Relaxed structures from a DFT study of 1,2,4-triazole adsorbed on hydroxylated anatase TiO2(001), with 4.7 terminal OH per nm²

They can include metastable forms and reference structures, such as a clean host or a free molecule. Learned potentials proposed many of the starting structures, and made any amorphous part.

A slab (C2H15N3O78Ti36), relaxed in r2SCAN+rVV10 with the first 63 atoms held:
134
Lattice="11.3252 0 0 0 11.3252 0 0 0 33" pbc="T T F"
H 8.209 0.358 5
H 1.219 0.565 5.51
H 5.074 3.08 5.616
O 7.602 0.597 5.709
H 11.316 2.146 5.725
O 0.296 0.587 5.818
O 3.492 0.589 5.821
H 3.692 1.567 5.768
H 7.426 2.144 5.76
O 11.254 3.138 5.788
O 4.137 3.077 5.883
O 7.269 3.125 5.881
O 0.017 5.879 6.621
O 3.733 5.895 6.627
O 7.56 5.909 6.598
O 11.28 9.149 6.622
O 3.805 9.166 6.598
O 7.571 9.197 6.658
Ti 11.31 4.165 7.205
Ti 3.755 10.856 7.22
Ti 7.536 10.867 7.233
Ti 3.772 4.221 7.28
Ti 7.527 4.213 7.252
Ti 11.322 10.812 7.269
Ti -0.001 7.499 7.414
Ti 3.772 7.538 7.405
Ti 7.549 7.511 7.417
O 9.453 11.131 7.65
O 5.666 11.151 7.643
O 1.909 3.917 7.657
O 9.411 4.004 7.693
O 5.644 4.198 7.778
O 5.663 7.532 7.775
O 9.434 7.519 7.785
O 1.884 7.566 7.78
O 1.871 10.9 7.752
O 3.765 3.738 9.233
O 7.541 3.722 9.218
O 11.323 3.737 9.187
O 7.551 11.246 9.197
O 11.315 11.25 9.237
O 3.781 11.277 9.204
O 3.774 7.502 9.328
O 7.546 7.479 9.333
O 11.324 7.494 9.337
Ti 1.874 3.714 9.639
Ti 9.431 3.734 9.633
Ti 5.655 11.305 9.639
Ti 9.438 11.298 9.65
Ti 5.659 3.75 9.663
Ti 1.887 7.501 9.727
Ti 5.658 7.518 9.728
Ti 9.437 7.51 9.728
Ti 1.89 11.271 9.658
O 1.877 1.839 10.058
O 5.665 1.846 10.059
O 9.434 1.844 10.06
O 1.883 5.615 10.093
O 5.657 5.631 10.125
O 9.435 5.617 10.103
O 1.894 9.389 10.119
O 5.66 9.404 10.093
O 9.427 9.398 10.096
O 5.646 11.293 11.613
O 9.451 11.298 11.632
O 1.868 3.727 11.675
O 5.608 3.721 11.672
O 9.475 3.724 11.659
O 1.888 7.513 11.674
O 5.697 7.519 11.715
O 9.388 7.509 11.702
O 1.887 11.282 11.653
Ti 1.899 9.408 12.045
Ti 9.398 9.413 12.041
Ti 5.623 1.832 12.071
Ti 1.882 1.854 12.088
Ti 9.456 1.864 12.067
Ti 1.867 5.614 12.1
Ti 5.656 5.577 12.11
Ti 9.413 5.59 12.119
Ti 5.715 9.412 12.055
O 3.795 9.412 12.447
O 11.322 9.377 12.434
O -0.001 1.783 12.511
O 3.747 1.814 12.508
O 7.555 1.853 12.458
O 7.524 5.543 12.522
O 11.31 5.644 12.53
O 3.768 5.667 12.521
O 7.558 9.492 12.466
O 5.647 1.604 13.984
O 1.879 5.956 14.016
O 1.892 9.384 14.007
O 5.694 9.537 14.021
O 9.431 9.475 13.995
O 1.869 1.701 14.066
O 9.451 1.803 14.064
O 5.613 5.569 14.137
O 9.427 5.688 14.078
Ti 0.008 9.391 14.325
Ti 3.808 9.431 14.342
Ti 7.548 1.589 14.39
Ti 3.771 1.436 14.508
Ti 11.319 1.433 14.49
Ti 7.516 5.929 14.524
Ti 3.772 6.058 14.48
Ti 11.306 6.051 14.507
Ti 7.585 9.499 14.482
O 7.432 7.641 14.711
O 7.559 11.262 15.04
O 3.869 7.745 15.065
O 11.242 7.757 15.111
O 0.002 11.091 15.075
O 3.729 11.073 15.136
O 7.309 2.946 15.624
O 3.909 2.496 15.919
H 6.388 3.023 15.916
O 0.182 5.025 15.947
O 0.009 2.448 16.05
H 3.741 3.483 15.99
H 0.063 4.038 16.035
O 3.399 5.002 15.962
H 2.46 5.036 16.212
O 7.693 5.524 16.312
H 7.868 4.591 16.514
N 8.208 9.26 16.604
H 0.592 2.134 16.751
H 8.128 7.179 16.871
H 8.722 11.217 17.185
N 8.42 8.09 17.251
C 8.733 10.168 17.429
C 9.041 8.345 18.4
N 9.256 9.647 18.548
H 9.318 7.568 19.095

A slab (C2H15N3O78Ti36), relaxed in r2SCAN+rVV10 with the first 63 atoms held:
134
Lattice="11.3252 0 0 0 11.3252 0 0 0 33" pbc="T T F"
H 8.209 0.358 5
H 1.219 0.565 5.51
H 5.074 3.08 5.616
O 7.602 0.597 5.709
H 11.316 2.146 5.725
O 0.296 0.587 5.818
O 3.492 0.589 5.821
H 3.692 1.567 5.768
H 7.426 2.144 5.76
O 11.254 3.138 5.788
O 4.137 3.077 5.883
O 7.269 3.125 5.881
O 0.017 5.879 6.621
O 3.733 5.895 6.627
O 7.56 5.909 6.598
O 11.28 9.149 6.622
O 3.805 9.166 6.598
O 7.571 9.197 6.658
Ti 11.31 4.165 7.205
Ti 3.755 10.856 7.22
Ti 7.536 10.867 7.233
Ti 3.772 4.221 7.28
Ti 7.527 4.213 7.252
Ti 11.322 10.812 7.269
Ti -0.001 7.499 7.414
Ti 3.772 7.538 7.405
Ti 7.549 7.511 7.417
O 9.453 11.131 7.65
O 5.666 11.151 7.643
O 1.909 3.917 7.657
O 9.411 4.004 7.693
O 5.644 4.198 7.778
O 5.663 7.532 7.775
O 9.434 7.519 7.785
O 1.884 7.566 7.78
O 1.871 10.9 7.752
O 3.765 3.738 9.233
O 7.541 3.722 9.218
O 11.323 3.737 9.187
O 7.551 11.246 9.197
O 11.315 11.25 9.237
O 3.781 11.277 9.204
O 3.774 7.502 9.328
O 7.546 7.479 9.333
O 11.324 7.494 9.337
Ti 1.874 3.714 9.639
Ti 9.431 3.734 9.633
Ti 5.655 11.305 9.639
Ti 9.438 11.298 9.65
Ti 5.659 3.75 9.663
Ti 1.887 7.501 9.727
Ti 5.658 7.518 9.728
Ti 9.437 7.51 9.728
Ti 1.89 11.271 9.658
O 1.877 1.839 10.058
O 5.665 1.846 10.059
O 9.434 1.844 10.06
O 1.883 5.615 10.093
O 5.657 5.631 10.125
O 9.435 5.617 10.103
O 1.894 9.389 10.119
O 5.66 9.404 10.093
O 9.427 9.398 10.096
O 5.644 11.294 11.613
O 9.45 11.298 11.633
O 1.868 3.726 11.675
O 5.607 3.721 11.672
O 9.478 3.724 11.657
O 1.887 7.514 11.674
O 5.697 7.52 11.714
O 9.387 7.509 11.703
O 1.886 11.281 11.652
Ti 1.896 9.408 12.045
Ti 9.393 9.413 12.043
Ti 5.622 1.833 12.071
Ti 1.882 1.854 12.088
Ti 9.458 1.864 12.066
Ti 1.869 5.614 12.099
Ti 5.658 5.577 12.111
Ti 9.414 5.589 12.118
Ti 5.712 9.413 12.053
O 3.792 9.412 12.447
O 11.317 9.378 12.436
O -0.001 1.781 12.51
O 3.747 1.813 12.507
O 7.556 1.854 12.456
O 7.526 5.54 12.518
O 11.312 5.644 12.528
O 3.77 5.667 12.521
O 7.554 9.494 12.463
O 5.647 1.613 13.985
O 1.881 5.958 14.013
O 1.889 9.386 14.007
O 5.691 9.535 14.021
O 9.425 9.473 14.003
O 1.87 1.699 14.065
O 9.453 1.814 14.064
O 5.615 5.573 14.136
O 9.43 5.676 14.077
Ti 0.002 9.392 14.326
Ti 3.802 9.431 14.342
Ti 7.552 1.598 14.388
Ti 3.771 1.435 14.508
Ti 11.32 1.434 14.49
Ti 7.522 5.927 14.523
Ti 11.308 6.048 14.506
Ti 3.774 6.059 14.479
Ti 7.574 9.502 14.482
O 7.45 7.638 14.697
O 7.565 11.269 15.027
O 3.868 7.746 15.066
O 11.243 7.755 15.106
O 0 11.091 15.074
O 3.731 11.072 15.136
O 7.309 2.951 15.628
O 3.901 2.494 15.921
H 6.384 3.026 15.911
O 0.192 5.022 15.945
H 3.737 3.482 15.991
H 0.071 4.036 16.033
O 3.396 5 15.958
O 0.024 2.448 16.05
H 2.455 5.034 16.203
O 7.683 5.53 16.315
H 7.846 4.596 16.524
N 8.058 9.27 16.639
H 0.635 2.147 16.734
H 8.01 7.184 16.893
N 8.222 8.104 17.307
H 8.432 11.239 17.285
C 8.445 10.19 17.526
C 8.684 8.371 18.525
N 8.838 9.679 18.701
H 8.896 7.6 19.248

A slab (C2H15N3O78Ti36), relaxed in r2SCAN+rVV10 with the first 63 atoms held:
134
Lattice="11.3252 0 0 0 11.3252 0 0 0 33" pbc="T T F"
H 8.209 0.358 5
H 1.219 0.565 5.51
H 5.074 3.08 5.616
O 7.602 0.597 5.709
H 11.316 2.146 5.725
O 0.296 0.587 5.818
O 3.492 0.589 5.821
H 3.692 1.567 5.768
H 7.426 2.144 5.76
O 11.254 3.138 5.788
O 4.137 3.077 5.883
O 7.269 3.125 5.881
O 0.017 5.879 6.621
O 3.733 5.895 6.627
O 7.56 5.909 6.598
O 11.28 9.149 6.622
O 3.805 9.166 6.598
O 7.571 9.197 6.658
Ti 11.31 4.165 7.205
Ti 3.755 10.856 7.22
Ti 7.536 10.867 7.233
Ti 3.772 4.221 7.28
Ti 7.527 4.213 7.252
Ti 11.322 10.812 7.269
Ti -0.001 7.499 7.414
Ti 3.772 7.538 7.405
Ti 7.549 7.511 7.417
O 9.453 11.131 7.65
O 5.666 11.151 7.643
O 1.909 3.917 7.657
O 9.411 4.004 7.693
O 5.644 4.198 7.778
O 5.663 7.532 7.775
O 9.434 7.519 7.785
O 1.884 7.566 7.78
O 1.871 10.9 7.752
O 3.765 3.738 9.233
O 7.541 3.722 9.218
O 11.323 3.737 9.187
O 7.551 11.246 9.197
O 11.315 11.25 9.237
O 3.781 11.277 9.204
O 3.774 7.502 9.328
O 7.546 7.479 9.333
O 11.324 7.494 9.337
Ti 1.874 3.714 9.639
Ti 9.431 3.734 9.633
Ti 5.655 11.305 9.639
Ti 9.438 11.298 9.65
Ti 5.659 3.75 9.663
Ti 1.887 7.501 9.727
Ti 5.658 7.518 9.728
Ti 9.437 7.51 9.728
Ti 1.89 11.271 9.658
O 1.877 1.839 10.058
O 5.665 1.846 10.059
O 9.434 1.844 10.06
O 1.883 5.615 10.093
O 5.657 5.631 10.125
O 9.435 5.617 10.103
O 1.894 9.389 10.119
O 5.66 9.404 10.093
O 9.427 9.398 10.096
O 5.646 11.293 11.613
O 9.45 11.298 11.633
O 1.868 3.726 11.675
O 5.607 3.721 11.672
O 9.476 3.724 11.659
O 1.888 7.513 11.674
O 5.697 7.52 11.714
O 9.389 7.509 11.702
O 1.887 11.282 11.653
Ti 1.899 9.408 12.045
Ti 9.397 9.413 12.041
Ti 5.624 1.833 12.071
Ti 1.882 1.854 12.088
Ti 9.455 1.864 12.067
Ti 1.868 5.614 12.099
Ti 5.656 5.577 12.11
Ti 9.414 5.59 12.118
Ti 5.714 9.413 12.055
O 3.794 9.412 12.447
O 11.321 9.377 12.434
O 3.747 1.814 12.508
O 11.324 1.782 12.511
O 7.555 1.855 12.459
O 7.524 5.542 12.52
O 11.311 5.644 12.53
O 3.768 5.667 12.521
O 7.557 9.491 12.466
O 5.647 1.606 13.985
O 1.88 5.956 14.015
O 1.891 9.384 14.007
O 5.693 9.536 14.021
O 9.43 9.473 13.996
O 1.87 1.7 14.066
O 9.451 1.806 14.065
O 5.613 5.569 14.136
O 9.427 5.686 14.077
Ti 0.007 9.391 14.326
Ti 3.807 9.431 14.342
Ti 7.549 1.589 14.394
Ti 3.771 1.435 14.509
Ti 11.319 1.433 14.491
Ti 7.517 5.929 14.522
Ti 3.772 6.058 14.479
Ti 11.306 6.05 14.507
Ti 7.584 9.497 14.482
O 7.434 7.64 14.711
O 7.56 11.262 15.037
O 3.869 7.745 15.065
O 11.242 7.757 15.111
O 0.001 11.091 15.075
O 3.73 11.073 15.136
O 7.306 2.93 15.644
O 3.908 2.495 15.922
H 6.383 3.004 15.933
O 0.182 5.024 15.947
O 0.014 2.449 16.049
H 3.741 3.481 15.991
H 0.064 4.038 16.034
O 3.4 5.001 15.961
H 2.461 5.036 16.212
O 7.688 5.516 16.308
H 7.854 4.58 16.507
N 8.178 9.26 16.612
H 0.602 2.138 16.748
H 8.1 7.18 16.876
H 8.658 11.22 17.212
N 8.374 8.092 17.266
C 8.668 10.171 17.455
C 8.953 8.349 18.436
N 9.156 9.653 18.592
H 9.21 7.574 19.14

A slab (C2H15N3O78Ti36), relaxed in r2SCAN+rVV10 with the first 63 atoms held:
134
Lattice="11.3252 0 0 0 11.3252 0 0 0 33" pbc="T T F"
H 8.209 0.358 5
H 1.219 0.565 5.51
H 5.074 3.08 5.616
O 7.602 0.597 5.709
H 11.316 2.146 5.725
O 0.296 0.587 5.818
O 3.492 0.589 5.821
H 3.692 1.567 5.768
H 7.426 2.144 5.76
O 11.254 3.138 5.788
O 4.137 3.077 5.883
O 7.269 3.125 5.881
O 0.017 5.879 6.621
O 3.733 5.895 6.627
O 7.56 5.909 6.598
O 11.28 9.149 6.622
O 3.805 9.166 6.598
O 7.571 9.197 6.658
Ti 11.31 4.165 7.205
Ti 3.755 10.856 7.22
Ti 7.536 10.867 7.233
Ti 3.772 4.221 7.28
Ti 7.527 4.213 7.252
Ti 11.322 10.812 7.269
Ti -0.001 7.499 7.414
Ti 3.772 7.538 7.405
Ti 7.549 7.511 7.417
O 9.453 11.131 7.65
O 5.666 11.151 7.643
O 1.909 3.917 7.657
O 9.411 4.004 7.693
O 5.644 4.198 7.778
O 5.663 7.532 7.775
O 9.434 7.519 7.785
O 1.884 7.566 7.78
O 1.871 10.9 7.752
O 3.765 3.738 9.233
O 7.541 3.722 9.218
O 11.323 3.737 9.187
O 7.551 11.246 9.197
O 11.315 11.25 9.237
O 3.781 11.277 9.204
O 3.774 7.502 9.328
O 7.546 7.479 9.333
O 11.324 7.494 9.337
Ti 1.874 3.714 9.639
Ti 9.431 3.734 9.633
Ti 5.655 11.305 9.639
Ti 9.438 11.298 9.65
Ti 5.659 3.75 9.663
Ti 1.887 7.501 9.727
Ti 5.658 7.518 9.728
Ti 9.437 7.51 9.728
Ti 1.89 11.271 9.658
O 1.877 1.839 10.058
O 5.665 1.846 10.059
O 9.434 1.844 10.06
O 1.883 5.615 10.093
O 5.657 5.631 10.125
O 9.435 5.617 10.103
O 1.894 9.389 10.119
O 5.66 9.404 10.093
O 9.427 9.398 10.096
O 5.644 11.292 11.61
O 9.445 11.298 11.636
O 1.869 3.726 11.675
O 5.611 3.72 11.674
O 9.492 3.723 11.653
O 1.889 7.515 11.673
O 5.697 7.52 11.713
O 9.388 7.509 11.705
O 1.889 11.282 11.654
Ti 1.889 9.409 12.046
Ti 5.704 9.411 12.048
Ti 9.383 9.413 12.047
Ti 5.633 1.831 12.071
Ti 1.886 1.855 12.091
Ti 9.461 1.865 12.068
Ti 1.876 5.615 12.096
Ti 5.665 5.576 12.11
Ti 9.427 5.586 12.113
O 3.786 9.412 12.449
O 11.309 9.379 12.438
O 0.005 1.775 12.515
O 3.752 1.818 12.51
O 7.562 1.866 12.46
O 7.537 5.533 12.512
O 11.32 5.649 12.525
O 3.774 5.665 12.516
O 7.545 9.493 12.46
O 5.658 1.571 13.975
O 1.89 5.969 14.008
O 1.882 9.386 14.009
O 5.684 9.53 14.02
O 9.413 9.474 14.016
O 1.879 1.712 14.073
O 9.457 1.842 14.066
O 5.625 5.598 14.125
O 9.446 5.638 14.079
Ti 3.783 9.431 14.345
Ti 11.307 9.391 14.325
Ti 7.564 1.597 14.4
Ti 0 1.441 14.497
Ti 3.782 1.435 14.503
Ti 7.549 5.92 14.509
Ti 11.32 6.042 14.506
Ti 3.781 6.065 14.473
Ti 7.541 9.498 14.482
O 7.528 7.631 14.684
O 7.616 11.268 15.02
O 3.871 7.75 15.073
O 11.243 7.75 15.099
O 0.004 11.098 15.068
O 3.733 11.073 15.141
O 7.237 2.881 15.693
O 3.967 2.505 15.908
H 6.294 2.925 15.924
O 0.234 5.016 15.94
O 3.403 4.997 15.944
H 3.772 3.487 15.976
H 0.094 4.034 16.042
O 0.014 2.448 16.06
H 2.459 5.02 16.18
O 7.618 5.488 16.293
H 7.685 4.539 16.496
N 7.46 9.271 16.688
H 0.544 2.109 16.791
H 7.555 7.188 16.925
N 7.473 8.106 17.379
H 7.304 11.244 17.407
C 7.343 10.195 17.645
C 7.368 8.379 18.677
N 7.282 9.688 18.884
H 7.357 7.61 19.432

A slab (C2H15N3O78Ti36), relaxed in r2SCAN+rVV10 with the first 63 atoms held:
134
Lattice="11.3252 0 0 0 11.3252 0 0 0 33" pbc="T T F"
H 8.209 0.358 5
H 1.219 0.565 5.51
H 5.074 3.08 5.616
O 7.602 0.597 5.709
H 11.316 2.146 5.725
O 0.296 0.587 5.818
O 3.492 0.589 5.821
H 3.692 1.567 5.768
H 7.426 2.144 5.76
O 11.254 3.138 5.788
O 4.137 3.077 5.883
O 7.269 3.125 5.881
O 0.017 5.879 6.621
O 3.733 5.895 6.627
O 7.56 5.909 6.598
O 11.28 9.149 6.622
O 3.805 9.166 6.598
O 7.571 9.197 6.658
Ti 11.31 4.165 7.205
Ti 3.755 10.856 7.22
Ti 7.536 10.867 7.233
Ti 3.772 4.221 7.28
Ti 7.527 4.213 7.252
Ti 11.322 10.812 7.269
Ti -0.001 7.499 7.414
Ti 3.772 7.538 7.405
Ti 7.549 7.511 7.417
O 9.453 11.131 7.65
O 5.666 11.151 7.643
O 1.909 3.917 7.657
O 9.411 4.004 7.693
O 5.644 4.198 7.778
O 5.663 7.532 7.775
O 9.434 7.519 7.785
O 1.884 7.566 7.78
O 1.871 10.9 7.752
O 3.765 3.738 9.233
O 7.541 3.722 9.218
O 11.323 3.737 9.187
O 7.551 11.246 9.197
O 11.315 11.25 9.237
O 3.781 11.277 9.204
O 3.774 7.502 9.328
O 7.546 7.479 9.333
O 11.324 7.494 9.337
Ti 1.874 3.714 9.639
Ti 9.431 3.734 9.633
Ti 5.655 11.305 9.639
Ti 9.438 11.298 9.65
Ti 5.659 3.75 9.663
Ti 1.887 7.501 9.727
Ti 5.658 7.518 9.728
Ti 9.437 7.51 9.728
Ti 1.89 11.271 9.658
O 1.877 1.839 10.058
O 5.665 1.846 10.059
O 9.434 1.844 10.06
O 1.883 5.615 10.093
O 5.657 5.631 10.125
O 9.435 5.617 10.103
O 1.894 9.389 10.119
O 5.66 9.404 10.093
O 9.427 9.398 10.096
O 5.645 11.284 11.596
O 9.441 11.297 11.638
O 1.871 3.724 11.673
O 5.669 3.724 11.694
O 9.428 3.727 11.681
O 1.88 7.51 11.675
O 5.659 7.518 11.699
O 9.427 7.51 11.687
O 1.887 11.294 11.654
Ti 1.881 9.412 12.041
Ti 5.655 9.408 12.031
Ti 9.431 9.415 12.03
Ti 5.656 1.824 12.073
Ti 1.885 1.857 12.104
Ti 9.442 1.864 12.101
Ti 1.873 5.609 12.1
Ti 5.663 5.587 12.123
Ti 9.429 5.601 12.127
O 3.769 9.42 12.437
O 7.542 9.428 12.425
O 11.32 9.403 12.429
O 7.553 1.823 12.51
O 11.32 1.83 12.546
O 3.772 1.859 12.527
O 3.773 5.625 12.531
O 11.316 5.607 12.546
O 7.536 5.628 12.576
O 5.669 1.344 13.947
O 1.889 5.987 14.009
O 1.878 9.401 13.994
O 9.43 9.397 13.974
O 5.659 9.453 13.984
O 1.9 1.647 14.073
O 9.412 1.669 14.091
O 5.63 5.774 14.118
O 9.441 5.859 14.075
Ti 7.543 9.402 14.348
Ti 3.769 9.418 14.357
Ti 11.316 9.399 14.352
Ti 0.013 1.412 14.525
Ti 3.797 1.389 14.494
Ti 7.539 1.368 14.46
Ti 0.002 6.083 14.523
Ti 3.768 6.085 14.484
Ti 7.55 6.059 14.557
O 3.801 7.76 15.119
O 7.525 7.767 15.135
O 11.291 11.055 15.134
O 11.302 7.778 15.16
O 3.732 11.038 15.171
O 7.603 11.038 15.159
O 4.141 2.5 15.845
O 7.103 2.534 15.818
H 3.882 3.466 15.932
H 0.147 4.012 15.946
O 0.191 5.019 15.932
O 3.444 4.959 15.922
O 0.017 2.478 15.963
H 6.142 2.523 16.015
H 7.454 4.064 15.98
O 7.587 5.053 16.014
H 2.514 4.961 16.204
H 10.686 2.322 16.761
N 9.597 2.339 17.833
H 9.396 4.476 17.829
C 9.04 3.503 18.126
H 8.902 0.358 18.305
C 8.75 1.423 18.376
N 7.924 3.275 18.821
N 7.716 1.951 18.993
H 7.25 3.942 19.158
